Relaxed structures from a DFT study of Co(CO)2(NO) adsorbed on Co/Si-terminated CoSi2(110)

They can include metastable forms and reference structures, such as a clean host or a free molecule. Learned potentials proposed many of the starting structures, and made any amorphous part.

A slab (C2Co31NO3Si60), relaxed in rev-vdW-DF2 with the first 54 atoms held:
97
Lattice="11.3475 0 0 -3.7825 10.6985 0 0 0 25" pbc="T T F"
Co 0 0 6
Si 6.935 0.446 6
Si 9.456 1.337 6
Co 5.043 1.783 6
Si 0.63 2.229 6
Si 3.152 3.12 6
Co -1.261 3.566 6
Si 5.674 4.012 6
Si 8.195 4.904 6
Co 3.783 5.349 6
Si -0.63 5.795 6
Si 1.891 6.687 6
Co -2.522 7.132 6
Si 4.413 7.578 6
Si 6.935 8.47 6
Co 2.522 8.915 6
Si -1.891 9.361 6
Si 0.63 10.253 6
Si 1.261 0.446 7.891
Co 8.195 0.892 7.891
Si 3.783 1.337 7.891
Si 6.304 2.229 7.891
Co 1.891 2.675 7.891
Si 8.826 3.12 7.891
Si 0 4.012 7.891
Co 6.935 4.458 7.891
Si 2.522 4.904 7.891
Si 5.043 5.795 7.891
Co 0.63 6.241 7.891
Si 7.565 6.687 7.891
Si -1.261 7.578 7.891
Co 5.674 8.024 7.891
Si 1.261 8.47 7.891
Si 3.782 9.361 7.891
Co -0.63 9.807 7.891
Si 6.304 10.253 7.891
Co 0 0 9.783
Si 6.935 0.446 9.783
Si 9.456 1.337 9.783
Co 5.043 1.783 9.783
Si 0.63 2.229 9.783
Si 3.152 3.12 9.783
Co -1.261 3.566 9.783
Si 5.674 4.012 9.783
Si 8.195 4.904 9.783
Co 3.783 5.349 9.783
Si -0.63 5.795 9.783
Si 1.891 6.687 9.783
Co -2.522 7.132 9.783
Si 4.413 7.578 9.783
Si 6.935 8.47 9.783
Co 2.522 8.915 9.783
Si -1.891 9.361 9.783
Si 0.63 10.253 9.783
Co 8.194 0.91 11.611
Co 1.861 2.684 11.649
Co 6.952 4.458 11.613
Co 5.676 8.011 11.605
Si 1.241 0.444 11.682
Si 3.774 1.35 11.689
Si 6.288 2.236 11.707
Si 8.858 3.127 11.736
Si -0.048 4 11.738
Si 2.544 4.904 11.699
Si 5.042 5.78 11.708
Co 0.631 6.236 11.668
Si 7.584 6.692 11.718
Si -1.291 7.565 11.707
Si 1.287 8.467 11.692
Si 3.792 9.372 11.693
Co -0.637 9.792 11.704
Si 6.301 10.252 11.667
Si 0.613 2.197 13.539
Si 3.122 3.11 13.541
Si 8.059 4.847 13.548
Si -0.559 5.858 13.499
Si 1.958 6.706 13.527
Si 6.867 8.468 13.539
Si -1.988 9.318 13.502
Si 0.719 10.286 13.489
Co 7.537 10.688 13.534
Si 7 0.488 13.585
Si 9.402 1.29 13.555
Co 5.032 1.81 13.565
Si 5.747 4.039 13.61
Co 3.802 5.331 13.575
Si 4.491 7.592 13.577
Co 2.557 8.925 13.556
Co 8.767 7.09 13.719
Co 10.044 3.546 13.78
Co -1.694 5.391 15.345
C 8.395 6.914 15.543
N 9.939 3.596 15.587
O 10.044 2.893 16.546
O 7.798 7.278 16.488
C -0.813 5.962 16.776
O -0.185 6.358 17.654

A slab (C2Co31NO3Si60), relaxed in rev-vdW-DF2 with the first 54 atoms held:
97
Lattice="11.3475 0 0 -3.7825 10.6985 0 0 0 25" pbc="T T F"
Co 0 0 6
Si 6.935 0.446 6
Si 9.456 1.337 6
Co 5.043 1.783 6
Si 0.63 2.229 6
Si 3.152 3.12 6
Co -1.261 3.566 6
Si 5.674 4.012 6
Si 8.195 4.904 6
Co 3.783 5.349 6
Si -0.63 5.795 6
Si 1.891 6.687 6
Co -2.522 7.132 6
Si 4.413 7.578 6
Si 6.935 8.47 6
Co 2.522 8.915 6
Si -1.891 9.361 6
Si 0.63 10.253 6
Si 1.261 0.446 7.891
Co 8.195 0.892 7.891
Si 3.783 1.337 7.891
Si 6.304 2.229 7.891
Co 1.891 2.675 7.891
Si 8.826 3.12 7.891
Si 0 4.012 7.891
Co 6.935 4.458 7.891
Si 2.522 4.904 7.891
Si 5.043 5.795 7.891
Co 0.63 6.241 7.891
Si 7.565 6.687 7.891
Si -1.261 7.578 7.891
Co 5.674 8.024 7.891
Si 1.261 8.47 7.891
Si 3.782 9.361 7.891
Co -0.63 9.807 7.891
Si 6.304 10.253 7.891
Co 0 0 9.783
Si 6.935 0.446 9.783
Si 9.456 1.337 9.783
Co 5.043 1.783 9.783
Si 0.63 2.229 9.783
Si 3.152 3.12 9.783
Co -1.261 3.566 9.783
Si 5.674 4.012 9.783
Si 8.195 4.904 9.783
Co 3.783 5.349 9.783
Si -0.63 5.795 9.783
Si 1.891 6.687 9.783
Co -2.522 7.132 9.783
Si 4.413 7.578 9.783
Si 6.935 8.47 9.783
Co 2.522 8.915 9.783
Si -1.891 9.361 9.783
Si 0.63 10.253 9.783
Co 1.908 2.642 11.642
Si 2.457 4.884 11.598
Co 0.614 6.255 11.616
Co -0.605 9.839 11.631
Si 1.252 0.426 11.693
Co 8.206 0.898 11.662
Si 3.83 1.367 11.72
Si 6.306 2.233 11.677
Si 8.83 3.149 11.705
Si 0.002 4.001 11.684
Co 6.898 4.475 11.67
Si 5.005 5.792 11.666
Si 7.612 6.68 11.714
Si -1.245 7.609 11.681
Si 1.275 8.472 11.689
Si 3.778 9.376 11.671
Si 6.312 10.257 11.688
Co 5.663 8.015 11.75
Si 7.085 8.487 13.438
Si 6.887 0.445 13.539
Si 9.501 1.335 13.502
Co -1.217 3.564 13.55
Co 3.657 5.178 13.482
Si 1.916 6.641 13.52
Co 2.55 8.899 13.542
Si 0.681 10.318 13.517
Co 5.084 1.926 13.612
Si 0.634 2.211 13.566
Si 8.305 4.939 13.552
Si -0.538 5.798 13.56
Co -2.416 7.166 13.567
Si 4.368 7.452 13.595
Si -1.802 9.407 13.565
Co -3.766 10.685 13.571
Si 2.945 2.933 13.683
Si 6.06 4.08 13.781
N 5.079 5.324 14.653
O 5.308 6.717 14.926
Co 4.236 3.688 15.349
C 5.097 2.538 16.366
C 2.91 4.144 16.428
O 5.62 1.793 17.076
O 2.045 4.427 17.134

A slab (C2Co31NO3Si60), relaxed in rev-vdW-DF2 with the first 54 atoms held:
97
Lattice="11.3475 0 0 -3.7825 10.6985 0 0 0 25" pbc="T T F"
Co 0 0 6
Si 6.935 0.446 6
Si 9.456 1.337 6
Co 5.043 1.783 6
Si 0.63 2.229 6
Si 3.152 3.12 6
Co -1.261 3.566 6
Si 5.674 4.012 6
Si 8.195 4.904 6
Co 3.783 5.349 6
Si -0.63 5.795 6
Si 1.891 6.687 6
Co -2.522 7.132 6
Si 4.413 7.578 6
Si 6.935 8.47 6
Co 2.522 8.915 6
Si -1.891 9.361 6
Si 0.63 10.253 6
Si 1.261 0.446 7.891
Co 8.195 0.892 7.891
Si 3.783 1.337 7.891
Si 6.304 2.229 7.891
Co 1.891 2.675 7.891
Si 8.826 3.12 7.891
Si 0 4.012 7.891
Co 6.935 4.458 7.891
Si 2.522 4.904 7.891
Si 5.043 5.795 7.891
Co 0.63 6.241 7.891
Si 7.565 6.687 7.891
Si -1.261 7.578 7.891
Co 5.674 8.024 7.891
Si 1.261 8.47 7.891
Si 3.782 9.361 7.891
Co -0.63 9.807 7.891
Si 6.304 10.253 7.891
Co 0 0 9.783
Si 6.935 0.446 9.783
Si 9.456 1.337 9.783
Co 5.043 1.783 9.783
Si 0.63 2.229 9.783
Si 3.152 3.12 9.783
Co -1.261 3.566 9.783
Si 5.674 4.012 9.783
Si 8.195 4.904 9.783
Co 3.783 5.349 9.783
Si -0.63 5.795 9.783
Si 1.891 6.687 9.783
Co -2.522 7.132 9.783
Si 4.413 7.578 9.783
Si 6.935 8.47 9.783
Co 2.522 8.915 9.783
Si -1.891 9.361 9.783
Si 0.63 10.253 9.783
Co 8.181 0.879 11.629
Co 5.686 8.023 11.618
Co -0.642 9.792 11.625
Si 1.252 0.442 11.682
Si 3.801 1.315 11.699
Si 6.289 2.23 11.694
Co 1.914 2.677 11.657
Si 8.836 3.106 11.674
Si -0.006 3.994 11.67
Co 6.942 4.473 11.665
Si 2.534 4.916 11.69
Si 5.031 5.802 11.698
Co 0.612 6.253 11.695
Si 7.596 6.701 11.737
Si -1.31 7.576 11.739
Si 1.274 8.49 11.702
Si 3.777 9.344 11.7
Si 6.312 10.259 11.681
Co 11.336 0.021 13.549
Si 6.955 0.459 13.526
Si 9.436 1.33 13.513
Si 0.6 2.232 13.487
Si 3.19 3.136 13.509
Si 8.142 4.819 13.544
Si -0.61 5.75 13.497
Si 1.938 6.708 13.515
Si 6.875 8.508 13.548
Co 5.047 1.756 13.571
Co 10.081 3.544 13.552
Si 5.671 3.993 13.556
Co 3.792 5.364 13.57
Si 4.471 7.613 13.569
Co 2.53 8.927 13.582
Si -1.879 9.425 13.552
Si 0.579 10.22 13.571
Co 8.792 7.187 13.77
Co -1.918 5.44 15.374
N 8.797 7.194 15.567
C -0.432 5.347 16.337
C 8.362 4.445 16.384
O 8.557 7.869 16.515
O 0.505 5.23 16.997
O 7.727 3.772 17.069

A slab (C2Co31NO3Si60), relaxed in rev-vdW-DF2 with the first 54 atoms held:
97
Lattice="11.3475 0 0 -3.7825 10.6985 0 0 0 25" pbc="T T F"
Co 0 0 6
Si 6.935 0.446 6
Si 9.456 1.337 6
Co 5.043 1.783 6
Si 0.63 2.229 6
Si 3.152 3.12 6
Co -1.261 3.566 6
Si 5.674 4.012 6
Si 8.195 4.904 6
Co 3.783 5.349 6
Si -0.63 5.795 6
Si 1.891 6.687 6
Co -2.522 7.132 6
Si 4.413 7.578 6
Si 6.935 8.47 6
Co 2.522 8.915 6
Si -1.891 9.361 6
Si 0.63 10.253 6
Si 1.261 0.446 7.891
Co 8.195 0.892 7.891
Si 3.783 1.337 7.891
Si 6.304 2.229 7.891
Co 1.891 2.675 7.891
Si 8.826 3.12 7.891
Si 0 4.012 7.891
Co 6.935 4.458 7.891
Si 2.522 4.904 7.891
Si 5.043 5.795 7.891
Co 0.63 6.241 7.891
Si 7.565 6.687 7.891
Si -1.261 7.578 7.891
Co 5.674 8.024 7.891
Si 1.261 8.47 7.891
Si 3.782 9.361 7.891
Co -0.63 9.807 7.891
Si 6.304 10.253 7.891
Co 0 0 9.783
Si 6.935 0.446 9.783
Si 9.456 1.337 9.783
Co 5.043 1.783 9.783
Si 0.63 2.229 9.783
Si 3.152 3.12 9.783
Co -1.261 3.566 9.783
Si 5.674 4.012 9.783
Si 8.195 4.904 9.783
Co 3.783 5.349 9.783
Si -0.63 5.795 9.783
Si 1.891 6.687 9.783
Co -2.522 7.132 9.783
Si 4.413 7.578 9.783
Si 6.935 8.47 9.783
Co 2.522 8.915 9.783
Si -1.891 9.361 9.783
Si 0.63 10.253 9.783
Co 8.207 0.891 11.616
Co 1.879 2.658 11.627
Co 6.92 4.446 11.627
Si 1.211 0.444 11.739
Si 3.796 1.358 11.702
Si 6.299 2.212 11.7
Si 8.833 3.127 11.681
Si -0.009 4.008 11.683
Si 2.541 4.881 11.699
Si 5.028 5.797 11.695
Co 0.654 6.243 11.659
Si 7.575 6.672 11.674
Si -1.266 7.56 11.67
Co 5.681 8.039 11.661
Si 1.273 8.482 11.69
Si 3.772 9.368 11.698
Co -0.648 9.819 11.698
Si 6.334 10.267 11.737
Si 9.393 1.375 13.547
Co 10.074 3.586 13.55
Si 5.699 4.027 13.527
Si 8.172 4.895 13.514
Si -0.666 5.797 13.486
Si 1.935 6.704 13.506
Si 6.875 8.381 13.55
Si -1.879 9.316 13.49
Si 0.685 10.277 13.51
Si 6.995 0.482 13.571
Co 5.053 1.796 13.582
Si 0.639 2.289 13.553
Si 3.103 3.089 13.57
Co 3.787 5.322 13.572
Co 8.818 7.109 13.552
Si 4.417 7.56 13.561
Co 2.534 8.93 13.569
Co 11.307 0.052 13.77
Co -3.166 9.009 15.374
N 11.287 0.047 15.568
C -1.675 8.967 16.331
C 7.152 7.975 16.385
O 11.019 0.711 16.516
O -0.733 8.888 16.989
O 6.546 7.274 17.069

A slab (C2Co31NO3Si60), relaxed in rev-vdW-DF2 with the first 54 atoms held:
97
Lattice="11.3475 0 0 -3.7825 10.6985 0 0 0 25" pbc="T T F"
Co 0 0 6
Si 6.935 0.446 6
Si 9.456 1.337 6
Co 5.043 1.783 6
Si 0.63 2.229 6
Si 3.152 3.12 6
Co -1.261 3.566 6
Si 5.674 4.012 6
Si 8.195 4.904 6
Co 3.783 5.349 6
Si -0.63 5.795 6
Si 1.891 6.687 6
Co -2.522 7.132 6
Si 4.413 7.578 6
Si 6.935 8.47 6
Co 2.522 8.915 6
Si -1.891 9.361 6
Si 0.63 10.253 6
Si 1.261 0.446 7.891
Co 8.195 0.892 7.891
Si 3.783 1.337 7.891
Si 6.304 2.229 7.891
Co 1.891 2.675 7.891
Si 8.826 3.12 7.891
Si 0 4.012 7.891
Co 6.935 4.458 7.891
Si 2.522 4.904 7.891
Si 5.043 5.795 7.891
Co 0.63 6.241 7.891
Si 7.565 6.687 7.891
Si -1.261 7.578 7.891
Co 5.674 8.024 7.891
Si 1.261 8.47 7.891
Si 3.782 9.361 7.891
Co -0.63 9.807 7.891
Si 6.304 10.253 7.891
Co 0 0 9.783
Si 6.935 0.446 9.783
Si 9.456 1.337 9.783
Co 5.043 1.783 9.783
Si 0.63 2.229 9.783
Si 3.152 3.12 9.783
Co -1.261 3.566 9.783
Si 5.674 4.012 9.783
Si 8.195 4.904 9.783
Co 3.783 5.349 9.783
Si -0.63 5.795 9.783
Si 1.891 6.687 9.783
Co -2.522 7.132 9.783
Si 4.413 7.578 9.783
Si 6.935 8.47 9.783
Co 2.522 8.915 9.783
Si -1.891 9.361 9.783
Si 0.63 10.253 9.783
Co 1.893 2.661 11.602
Co 0.623 6.25 11.601
Co -0.638 9.806 11.614
Si 1.243 0.439 11.723
Co 8.217 0.883 11.701
Si 3.79 1.333 11.702
Si 6.305 2.232 11.689
Si 8.84 3.127 11.677
Si 0.003 4.013 11.662
Co 6.944 4.48 11.694
Si 2.511 4.897 11.694
Si 5.016 5.788 11.694
Si 7.604 6.702 11.715
Si -1.281 7.577 11.719
Co 5.671 8.02 11.681
Si 1.259 8.473 11.701
Si 3.761 9.352 11.692
Si 6.345 10.26 11.714
Si 6.861 0.422 13.497
Si 9.559 1.37 13.507
Si 0.684 2.274 13.543
Co -1.234 3.577 13.527
Si 5.606 3.995 13.5
Si 8.286 4.934 13.512
Si -0.566 5.797 13.54
Si 4.335 7.546 13.506
Si 6.897 8.456 13.47
Co 5.026 1.784 13.561
Si 3.062 3.089 13.583
Co 3.746 5.336 13.564
Si 1.798 6.648 13.584
Co 2.496 8.902 13.568
Si -1.746 9.411 13.563
Si 0.573 10.233 13.603
Co 0.075 0 13.727
Co -2.464 7.179 13.728
Co 7.95 8.829 15.384
C 0.334 0.169 15.536
C -2.164 7.204 15.538
O 0.492 0.768 16.532
O -1.672 6.834 16.536
N 7.041 8.512 16.727
O 6.184 8.215 17.455
